Relaxed surfaces of NMg10 (R-3m)

Miller indices refer to the conventional cell with roughly a = 3.2 Å, c = 76.7 Å. A slab's termination, or an adsorbate's site, needn't be the most stable one. Unless it was free, the lattice is the bulk crystal's, which may come from another functional.

A (0001) slab (10 Mg and 1 N atoms), relaxed in r2SCAN with the first 6 atoms held:
11
Lattice="3.1899 0 0 -1.5949 2.7625 0 0 0 37.1386" pbc="T T F"
Mg 0 0 12.32
Mg 0 1.842 14.88
Mg 0 0 17.444
Mg 0 1.842 20.004
Mg 0 0 22.569
Mg 0 1.842 25.164
Mg 0 0 7.166
Mg 0 1.842 9.766
Mg 0 0 27.881
N 0 1.842 28.99
Mg 1.595 0.921 29.956

A (10-11) slab (40 Mg and 4 N atoms), relaxed in r2SCAN:
44
Lattice="3.1899 0 0 -1.5949 25.582 0 0 0 24.3682" pbc="T T F"
Mg 0 24.45 7.274
Mg 0 19.187 7.587
Mg 0 14.068 7.73
Mg 0 8.965 7.903
N 1.595 25.445 8.024
Mg 1.595 21.793 8.103
Mg 0 3.843 8.204
Mg 1.595 16.649 8.329
Mg 1.595 11.533 8.497
Mg 1.595 6.427 8.667
Mg 1.595 1.02 8.822
Mg 1.595 24.598 9.952
Mg 1.595 19.299 10.279
Mg 1.595 14.161 10.437
Mg 1.595 9.03 10.611
N 1.595 0.112 10.791
Mg 1.595 3.86 10.836
Mg 0 21.903 10.848
Mg 0 16.756 11.056
Mg 0 11.619 11.231
Mg 0 6.473 11.386
Mg 0 1.163 11.673
Mg 0 24.717 12.695
Mg 0 19.408 12.982
Mg 0 14.261 13.137
Mg 0 9.125 13.312
Mg 0 3.977 13.521
Mg 1.595 22.02 13.532
N 0 0.187 13.577
Mg 1.595 16.85 13.757
Mg 1.595 11.719 13.932
Mg 1.595 6.581 14.089
Mg 1.595 1.282 14.416
Mg 1.595 24.861 15.546
Mg 1.595 19.453 15.701
Mg 1.595 14.347 15.871
Mg 1.595 9.231 16.039
Mg 0 22.038 16.164
N 1.595 0.436 16.344
Mg 1.595 4.088 16.265
Mg 0 16.915 16.466
Mg 0 11.812 16.638
Mg 0 6.693 16.782
Mg 0 1.431 17.094

A (1 0 -1 16) slab (50 Mg and 5 N atoms), relaxed in r2SCAN:
55
Lattice="3.1899 0 0 0 29.5069 0 0 0 24.9053" pbc="T T F"
Mg 0 4.195 7.232
Mg 1.595 27.876 7.349
Mg 0 7.442 7.4
Mg 0 22.045 7.48
Mg 1.595 1.55 7.657
N 1.595 8.689 7.705
Mg 1.595 16.178 7.654
Mg 0 25.231 7.781
Mg 0 10.044 7.928
Mg 1.595 19.391 7.931
Mg 0 13.505 8.142
Mg 1.595 5.536 9.599
Mg 0 29.248 9.713
Mg 1.595 8.794 9.815
Mg 1.595 23.424 9.837
Mg 0 17.579 9.989
Mg 0 2.86 10.12
N 0 10.157 10.059
Mg 1.595 26.566 10.234
Mg 1.595 11.523 10.317
Mg 0 20.755 10.358
Mg 1.595 14.863 10.567
Mg 0 6.882 11.978
Mg 1.595 1.056 12.144
Mg 0 10.22 12.182
Mg 0 24.752 12.263
Mg 1.595 18.953 12.375
Mg 1.595 4.198 12.53
N 1.595 11.575 12.453
Mg 0 27.905 12.643
Mg 0 12.93 12.723
Mg 1.595 22.094 12.761
Mg 0 16.269 12.927
Mg 1.595 8.287 14.338
Mg 0 2.395 14.547
Mg 1.595 11.627 14.588
Mg 1.595 26.091 14.671
N 0 12.994 14.846
Mg 0 20.291 14.785
Mg 0 5.571 14.916
Mg 1.595 14.356 15.09
Mg 1.595 29.233 15.068
Mg 0 23.41 15.192
Mg 1.595 17.615 15.307
Mg 0 9.646 16.764
Mg 1.595 3.76 16.974
Mg 0 13.107 16.977
Mg 0 27.426 17.124
N 1.595 14.461 17.2
Mg 1.595 21.601 17.248
Mg 1.595 6.973 17.251
Mg 0 1.105 17.426
Mg 0 15.709 17.505
Mg 1.595 24.782 17.556
Mg 0 18.956 17.673

A (10-17) slab (40 Mg and 4 N atoms), relaxed in r2SCAN:
44
Lattice="3.1899 0 0 -1.5949 26.3655 0 0 0 26.3816" pbc="T T F"
Mg 0 18.805 7.458
Mg 1.595 21.418 7.601
Mg 0 13.773 8.59
Mg 1.595 24.436 8.571
Mg 1.595 16.441 8.68
N 0 25.554 9.198
Mg 0 0.431 9.769
Mg 0 8.742 9.779
Mg 1.595 11.423 9.84
Mg 1.595 19.365 10.116
Mg 0 22.044 10.216
Mg 0 3.632 10.839
Mg 1.595 6.359 10.975
Mg 1.595 14.377 11.227
Mg 0 25.094 11.263
Mg 0 17.033 11.366
N 1.595 26.339 11.853
Mg 1.595 9.381 12.384
Mg 1.595 1.213 12.46
Mg 0 12.048 12.512
Mg 0 20 12.758
Mg 1.595 22.702 12.885
Mg 1.595 4.339 13.497
Mg 0 7.041 13.624
Mg 0 14.993 13.87
Mg 1.595 25.828 13.922
Mg 1.595 17.66 13.997
N 1.595 0.702 14.529
Mg 0 10.008 15.015
Mg 0 1.947 15.119
Mg 1.595 12.664 15.155
Mg 1.595 20.682 15.406
Mg 0 23.409 15.543
Mg 0 4.997 16.165
Mg 1.595 7.676 16.266
Mg 1.595 15.618 16.542
Mg 1.595 0.245 16.612
Mg 0 18.299 16.602
N 0 1.487 17.183
Mg 1.595 10.6 17.702
Mg 1.595 2.605 17.811
Mg 0 13.268 17.791
Mg 1.595 5.622 18.781
Mg 0 8.236 18.924
